Relaxed structures from a DFT study of SH adsorbed on hydroxylated α-Al2O3(0001), with 15.3 bridging OH per nm²

They can include metastable forms and reference structures, such as a clean host or a free molecule. Learned potentials proposed many of the starting structures, and made any amorphous part.

The free adsorbate (1 H and 1 S atoms, net moment 1 μB), relaxed in r2SCAN+rVV10:
2
pbc="F F F"
S 0.662 0.115 -0.028
H -0.662 -0.115 0.028

A slab (49 Al, 22 H, 84 O and 1 S atoms, net moment 1 μB), relaxed in r2SCAN+rVV10 with the first 35 atoms held:
156
Lattice="12.5758 0 0 -6.2879 10.891 0 0 0 24" pbc="T T F"
Al 0.001 0 5
Al 8.085 1.556 5
Al 3.594 3.112 5
Al -0.897 4.668 5
Al 7.187 6.224 5
Al 2.696 7.78 5
Al -1.796 9.335 5
O 11.002 0.59 5.137
O 1.299 1.069 5.137
O 3.871 1.453 5.137
O 6.511 2.146 5.137
O 9.383 2.625 5.137
O -0.621 3.009 5.137
O 2.019 3.702 5.137
O 4.892 4.181 5.137
O 7.464 4.565 5.137
O -2.472 5.258 5.137
O 0.401 5.737 5.137
O 2.972 6.121 5.137
O 5.612 6.814 5.137
O -4.091 7.293 5.137
O -1.519 7.677 5.137
O 1.121 8.369 5.137
O 3.994 8.848 5.137
O 6.565 9.233 5.137
O -3.37 9.925 5.137
O -0.498 10.404 5.137
O 2.074 10.789 5.137
Al 5.391 1.038 6.002
Al 0.899 2.594 6.002
Al 8.984 4.149 6.002
Al 4.492 5.705 6.002
Al 0.001 7.261 6.002
Al -4.49 8.817 6.002
Al 3.594 10.373 6.002
Al 2.697 0.519 6.28
Al 10.779 2.076 6.28
Al 6.289 3.631 6.281
Al 1.798 5.187 6.281
Al -2.694 6.743 6.281
Al 5.39 8.298 6.281
Al 0.899 9.854 6.281
O 4.275 0.065 7.281
O 6.789 0.558 7.278
O 9.598 0.933 7.279
O -0.216 1.622 7.279
O 2.297 2.115 7.278
O 5.106 2.488 7.279
O 7.868 3.177 7.279
O 10.383 3.671 7.278
O 0.615 4.044 7.28
O 3.376 4.732 7.281
O 5.89 5.227 7.278
O 8.699 5.601 7.278
O -1.114 6.289 7.28
O 1.399 6.782 7.279
O 4.208 7.156 7.279
O 6.971 7.845 7.28
O -3.092 8.339 7.278
O -0.283 8.712 7.279
O 2.479 9.4 7.281
O 4.992 9.895 7.277
O -4.774 10.268 7.277
Al 0.002 -0.001 8.141
Al 8.084 1.555 8.15
Al 3.596 3.11 8.153
Al -0.897 4.668 8.152
Al 7.186 6.222 8.152
Al 2.697 7.778 8.152
Al -1.794 9.334 8.152
Al 5.387 1.038 8.613
Al 0.898 2.595 8.608
Al 8.979 4.154 8.609
Al 4.489 5.705 8.612
Al -0.002 7.262 8.613
Al -4.491 8.815 8.611
Al 3.59 10.373 8.612
O 8.362 0.121 9.465
O 11.189 0.481 9.467
O 1.115 0.962 9.462
O 3.868 1.676 9.465
O 6.694 2.032 9.467
O 9.192 2.521 9.457
O -0.621 3.23 9.465
O 2.201 3.588 9.471
O 4.705 4.075 9.466
O 7.461 4.788 9.462
O -2.287 5.145 9.466
O 0.215 5.631 9.468
O 2.971 6.345 9.465
O 5.795 6.701 9.468
O 8.299 7.186 9.465
O -1.521 7.9 9.464
O 1.305 8.257 9.469
O 3.809 8.744 9.467
O 6.562 9.452 9.458
O -3.188 9.813 9.469
O -0.684 10.299 9.467
Al 2.7 0.515 10.394
Al 10.764 2.082 10.371
Al 6.291 3.628 10.388
Al 1.8 5.186 10.388
Al -2.693 6.74 10.39
Al 5.389 8.292 10.393
Al 0.901 9.853 10.39
Al 8.065 1.575 10.725
Al 3.573 3.131 10.725
Al -0.921 4.686 10.727
Al 7.165 6.243 10.723
Al 2.672 7.801 10.724
Al -1.818 9.354 10.724
Al 6.278 10.886 10.698
O 6.942 0.444 11.612
H 4.825 0.601 11.65
O 9.616 1.11 11.568
O -0.376 1.559 11.581
O 2.442 2.001 11.612
H 0.379 2.179 11.603
O 5.113 2.654 11.567
O 7.663 3.098 11.623
O -2.048 3.55 11.594
H 8.416 3.714 11.644
O 0.621 4.21 11.577
O 3.172 4.653 11.627
O 6.038 5.111 11.607
O 8.706 5.766 11.567
O -1.321 6.207 11.63
O 1.549 6.665 11.612
O 4.213 7.328 11.572
O 6.762 7.764 11.626
O -2.945 8.222 11.606
O -0.276 8.878 11.568
O 2.273 9.322 11.628
O 5.144 9.79 11.606
O -4.769 10.436 11.569
O -2.217 10.878 11.627
H 3.927 5.266 11.651
H -0.572 6.825 11.654
H 7.513 8.38 11.657
H 3.025 9.936 11.655
H 7.33 0.164 12.444
H 2.82 1.713 12.446
H 6.422 4.832 12.441
H 1.949 6.386 12.439
H -2.57 7.948 12.446
H 9.777 1.38 12.475
H 5.285 2.899 12.476
H -1.755 3.283 12.472
H 0.766 4.511 12.474
H 8.876 6.01 12.476
H 4.383 7.587 12.477
H -0.108 9.129 12.476
H 5.519 9.538 12.453
H -4.656 10.695 12.485
H 0.237 2.35 14.017
S -0.693 1.382 14.051

A slab (49 Al, 22 H, 84 O and 1 S atoms, net moment 1 μB), relaxed in r2SCAN+rVV10 with the first 35 atoms held:
156
Lattice="12.5758 0 0 -6.2879 10.891 0 0 0 24" pbc="T T F"
Al 0.001 0 5
Al 8.085 1.556 5
Al 3.594 3.112 5
Al -0.897 4.668 5
Al 7.187 6.224 5
Al 2.696 7.78 5
Al -1.796 9.335 5
O 11.002 0.59 5.137
O 1.299 1.069 5.137
O 3.871 1.453 5.137
O 6.511 2.146 5.137
O 9.383 2.625 5.137
O -0.621 3.009 5.137
O 2.019 3.702 5.137
O 4.892 4.181 5.137
O 7.464 4.565 5.137
O -2.472 5.258 5.137
O 0.401 5.737 5.137
O 2.972 6.121 5.137
O 5.612 6.814 5.137
O -4.091 7.293 5.137
O -1.519 7.677 5.137
O 1.121 8.369 5.137
O 3.994 8.848 5.137
O 6.565 9.233 5.137
O -3.37 9.925 5.137
O -0.498 10.404 5.137
O 2.074 10.789 5.137
Al 5.391 1.038 6.002
Al 0.899 2.594 6.002
Al 8.984 4.149 6.002
Al 4.492 5.705 6.002
Al 0.001 7.261 6.002
Al -4.49 8.817 6.002
Al 3.594 10.373 6.002
Al 2.695 0.52 6.281
Al 10.78 2.075 6.281
Al 6.289 3.631 6.281
Al 1.798 5.187 6.281
Al -2.694 6.742 6.281
Al 5.39 8.298 6.281
Al 0.9 9.854 6.28
O 4.275 0.066 7.282
O 6.788 0.559 7.278
O 9.597 0.933 7.278
O -0.216 1.621 7.279
O 2.298 2.115 7.278
O 5.106 2.488 7.28
O 7.868 3.177 7.281
O 10.381 3.671 7.277
O 0.615 4.045 7.278
O 3.377 4.733 7.281
O 5.891 5.226 7.279
O 8.699 5.601 7.279
O -1.114 6.289 7.28
O 1.399 6.783 7.278
O 4.208 7.156 7.279
O 6.971 7.845 7.281
O -3.092 8.339 7.279
O -0.283 8.712 7.278
O 2.479 9.4 7.28
O 4.992 9.894 7.277
O -4.774 10.268 7.28
Al -1.795 9.334 8.146
Al -6.288 10.89 8.15
Al 8.086 1.554 8.152
Al 3.594 3.111 8.152
Al -0.897 4.666 8.151
Al 7.187 6.223 8.152
Al 2.697 7.778 8.152
Al 5.388 1.039 8.612
Al 0.896 2.595 8.611
Al 8.98 4.149 8.611
Al 4.49 5.706 8.613
Al 0.001 7.26 8.611
Al -4.495 8.819 8.613
Al 3.591 10.373 8.611
O 8.36 0.121 9.463
O 11.185 0.478 9.465
O 1.111 0.964 9.463
O 3.868 1.674 9.468
O 6.694 2.034 9.469
O 9.196 2.52 9.465
O -0.623 3.233 9.462
O 2.204 3.59 9.467
O 4.706 4.075 9.467
O 7.463 4.79 9.465
O -2.289 5.145 9.466
O 0.214 5.631 9.465
O 2.971 6.343 9.464
O 5.797 6.701 9.468
O 8.3 7.191 9.468
O -1.523 7.899 9.461
O 1.306 8.257 9.466
O 3.807 8.743 9.466
O 6.561 9.456 9.461
O -3.185 9.814 9.476
O -0.682 10.298 9.465
Al 2.687 0.521 10.389
Al 10.78 2.073 10.387
Al 6.291 3.63 10.389
Al 1.798 5.184 10.389
Al -2.695 6.738 10.384
Al 5.391 8.297 10.389
Al 0.906 9.853 10.389
Al 12.55 0.02 10.72
Al 8.063 1.577 10.724
Al 3.574 3.133 10.725
Al -0.921 4.686 10.721
Al 7.165 6.245 10.724
Al 2.674 7.798 10.723
Al -1.806 9.348 10.708
O 6.936 0.444 11.609
H 4.843 0.612 11.641
O 9.604 1.099 11.566
O -0.426 1.542 11.623
O 2.439 2.002 11.598
H 0.327 2.157 11.646
O 5.114 2.653 11.571
O 7.662 3.098 11.628
O -2.049 3.557 11.606
O 0.619 4.213 11.568
O 3.17 4.652 11.629
O 6.04 5.111 11.61
O 8.707 5.777 11.572
O -1.32 6.211 11.622
O 1.546 6.668 11.608
H -0.561 6.82 11.642
O 4.215 7.321 11.568
O 6.762 7.766 11.628
O -2.923 8.229 11.63
O -0.271 8.878 11.561
O 2.275 9.321 11.627
O 5.14 9.779 11.609
O -4.77 10.443 11.565
O -2.196 10.882 11.623
H 8.417 3.711 11.653
H 3.921 5.269 11.653
H 7.508 8.386 11.659
H 3.029 9.934 11.651
H 7.321 0.158 12.441
H -1.667 3.278 12.441
H 6.43 4.833 12.442
H 1.931 6.388 12.442
H -2.491 7.91 12.428
H 5.524 9.506 12.446
H 9.778 1.342 12.475
H 2.752 1.749 12.469
H 5.279 2.915 12.476
H 0.782 4.468 12.476
H 8.867 6.045 12.477
H 4.386 7.572 12.475
H -0.101 9.088 12.479
H -4.654 10.655 12.495
H -2.645 10.295 13.304
S -3.265 9.668 14.36

A slab (49 Al, 22 H, 84 O and 1 S atoms, net moment 1 μB), relaxed in r2SCAN+rVV10 with the first 35 atoms held:
156
Lattice="12.5758 0 0 -6.2879 10.891 0 0 0 24" pbc="T T F"
Al 0 0 5
Al 8.09 1.56 5
Al 3.59 3.11 5
Al -0.9 4.67 5
Al 7.19 6.22 5
Al 2.7 7.78 5
Al -1.8 9.34 5
O 11 0.59 5.14
O 1.3 1.07 5.14
O 3.87 1.45 5.14
O 6.51 2.15 5.14
O 9.38 2.62 5.14
O -0.62 3.01 5.14
O 2.02 3.7 5.14
O 4.89 4.18 5.14
O 7.46 4.57 5.14
O -2.47 5.26 5.14
O 0.4 5.74 5.14
O 2.97 6.12 5.14
O 5.61 6.81 5.14
O -4.09 7.29 5.14
O -1.52 7.68 5.14
O 1.12 8.37 5.14
O 3.99 8.85 5.14
O 6.56 9.23 5.14
O -3.37 9.93 5.14
O -0.5 10.4 5.14
O 2.07 10.79 5.14
Al 5.39 1.04 6
Al 0.9 2.59 6
Al 8.98 4.15 6
Al 4.49 5.7 6
Al 0 7.26 6
Al -4.49 8.82 6
Al 3.59 10.37 6
Al 2.696 0.52 6.289
Al 10.78 2.074 6.285
Al 6.286 3.631 6.286
Al 1.795 5.186 6.285
Al -2.694 6.745 6.285
Al 5.389 8.296 6.285
Al 0.896 9.854 6.284
O 4.274 0.066 7.283
O 6.786 0.56 7.279
O 9.596 0.933 7.28
O -0.217 1.62 7.281
O 2.297 2.114 7.28
O 5.104 2.489 7.281
O 7.867 3.178 7.281
O 10.38 3.671 7.277
O 0.615 4.043 7.279
O 3.376 4.732 7.283
O 5.889 5.225 7.281
O 8.698 5.601 7.28
O -1.116 6.289 7.282
O 1.398 6.782 7.28
O 4.206 7.155 7.28
O 6.97 7.844 7.281
O -3.093 8.34 7.279
O -0.285 8.711 7.283
O 2.476 9.401 7.281
O 4.989 9.893 7.278
O -4.776 10.268 7.28
Al 8.084 1.554 8.153
Al 3.593 3.11 8.156
Al -0.897 4.665 8.151
Al 7.185 6.222 8.15
Al 2.694 7.778 8.151
Al -1.796 9.335 8.153
Al 6.286 10.888 8.153
Al 5.386 1.039 8.613
Al 0.896 2.592 8.613
Al 8.98 4.148 8.611
Al 4.487 5.704 8.613
Al -0.002 7.261 8.612
Al -4.495 8.82 8.61
Al 3.588 10.375 8.611
O 8.359 0.122 9.464
O 11.184 0.477 9.467
O 1.111 0.96 9.466
O 3.867 1.677 9.466
O 6.693 2.036 9.469
O 9.196 2.52 9.466
O -0.624 3.231 9.463
O 2.202 3.589 9.469
O 4.705 4.077 9.47
O 7.463 4.791 9.465
O -2.29 5.144 9.466
O 0.213 5.63 9.466
O 2.969 6.344 9.466
O 5.795 6.701 9.469
O 8.3 7.192 9.47
O -1.523 7.9 9.468
O 1.303 8.257 9.469
O 3.803 8.744 9.465
O 6.557 9.451 9.46
O -3.185 9.809 9.472
O -0.683 10.3 9.467
Al 2.695 0.519 10.394
Al 10.78 2.072 10.389
Al 6.288 3.631 10.391
Al 1.797 5.183 10.389
Al -2.693 6.735 10.378
Al 5.38 8.297 10.381
Al 0.902 9.855 10.39
Al 12.554 0.021 10.725
Al 8.062 1.578 10.724
Al 3.569 3.13 10.729
Al -0.92 4.684 10.722
Al 7.169 6.241 10.72
Al 2.669 7.798 10.722
Al -1.812 9.364 10.724
O -4.765 10.424 11.548
O 6.937 0.446 11.609
O 9.603 1.1 11.568
O -0.426 1.541 11.626
O 2.437 2 11.604
O 5.113 2.659 11.57
O 7.662 3.101 11.628
O -2.049 3.557 11.606
O 0.62 4.211 11.567
O 3.167 4.653 11.631
O 6.045 5.118 11.617
O 8.709 5.781 11.574
O -1.316 6.212 11.621
O 1.543 6.668 11.608
H -0.553 6.815 11.638
O 4.212 7.325 11.571
O 6.772 7.778 11.615
O -2.911 8.22 11.646
H 7.499 8.422 11.562
O -0.273 8.882 11.569
O 2.274 9.321 11.627
O 5.138 9.779 11.606
H 3.026 9.937 11.647
O -2.22 10.881 11.627
H 4.816 0.61 11.656
H 0.332 2.15 11.654
H 8.418 3.712 11.653
H 3.92 5.268 11.656
H 7.322 0.166 12.442
H -1.668 3.28 12.443
H 6.445 4.823 12.439
H 1.926 6.386 12.443
H -2.433 7.868 12.405
H 9.774 1.349 12.475
H 2.781 1.709 12.451
H 5.279 2.902 12.48
H 0.788 4.455 12.477
H 8.88 6.049 12.478
H 4.359 7.605 12.474
H -0.11 9.132 12.477
H 5.513 9.524 12.452
H -4.57 10.529 12.482
H 7.565 8.031 13.588
S -4.017 8.641 14.273
